Relaxed structures: In0.5Ga0.5As/In0.9375Ga0.0625P on InP(001)

Each layer is strained to the substrate's lattice, and an alloy is one quasirandom cell.

A superlattice of the two layers (As24Ga13In35P24), relaxed in r2SCAN:
96
Lattice="8.3226 0 0 0 8.3226 0 0 0 35.0279" pbc="T T T"
Ga 4.169 4.174 0.673
Ga 8.308 4.176 0.663
Ga 4.171 8.308 0.69
In 8.306 8.315 0.727
As 2.078 4.162 1.991
As 2.197 0.005 2.119
As 6.237 4.234 2.057
As 6.12 8.237 2.184
In 2.127 2.128 3.623
In 6.202 2.116 3.617
In 2.115 6.201 3.615
Ga 6.196 6.194 3.562
As 8.199 6.238 4.984
As 0.002 2.074 5.122
As 4.278 6.134 5.109
As 4.167 2.191 5.249
Ga 4.209 4.205 6.634
In 8.285 4.2 6.62
In 4.202 8.283 6.633
In 8.276 8.273 6.627
As 2.189 4.269 8.027
As 6.141 4.166 8.147
As 2.078 8.21 8.146
As 6.24 0.004 8.266
In 2.118 2.116 9.541
Ga 2.124 6.199 9.533
Ga 6.212 6.209 9.549
Ga 6.204 2.121 9.565
As 0.006 6.13 10.836
As 8.219 2.197 10.949
As 4.168 6.236 10.957
As 4.266 2.081 11.069
In 8.29 8.287 12.329
Ga 4.196 4.197 12.375
Ga 8.284 4.205 12.354
Ga 4.206 8.281 12.377
As 2.174 0 13.731
As 2.075 4.169 13.657
As 6.244 4.276 13.787
As 6.161 8.211 13.861
In 2.1 2.105 15.26
In 6.226 2.102 15.275
In 2.096 6.224 15.271
Ga 6.224 6.224 15.309
As 8.235 6.241 16.732
As 0.007 2.08 16.806
As 4.158 2.1 16.845
As 4.247 6.219 16.769
In 8.311 4.177 18.348
In 8.311 8.305 18.348
In 4.173 4.179 18.397
In 4.172 8.304 18.354
P 6.244 0.001 19.833
P 2.069 4.167 19.831
P 6.254 4.16 19.847
P 2.078 8.315 19.817
In 2.077 2.077 21.312
In 6.245 2.077 21.306
In 2.077 6.245 21.299
In 6.246 6.245 21.298
P 4.174 2.08 22.786
P 8.309 2.079 22.792
P 4.163 6.242 22.753
P 8.321 6.243 22.759
In 4.183 4.181 24.241
In 8.301 4.18 24.243
In 4.183 8.303 24.24
In 8.301 8.303 24.243
P 2.08 0 25.664
P 2.081 4.161 25.67
P 6.241 4.263 25.759
P 6.243 8.221 25.754
In 2.078 2.077 27.121
In 6.244 2.077 27.121
In 2.078 6.245 27.121
Ga 6.243 6.245 27.119
P 8.219 6.245 28.489
P 4.263 6.253 28.478
P -0.001 2.078 28.58
P 4.161 2.069 28.568
In 4.179 4.183 29.969
In 8.302 4.184 30.003
In 4.181 8.3 30.012
In 8.302 8.3 30.014
P 2.097 4.175 31.432
P 6.223 4.164 31.466
P 2.08 8.311 31.472
P 6.242 8.321 31.506
In 2.099 2.1 32.931
In 6.223 2.099 32.943
In 2.098 6.225 32.933
In 6.223 6.225 32.944
P 8.315 2.175 34.389
P 0.001 6.153 34.374
P 4.158 6.244 34.441
P 4.169 2.078 34.458
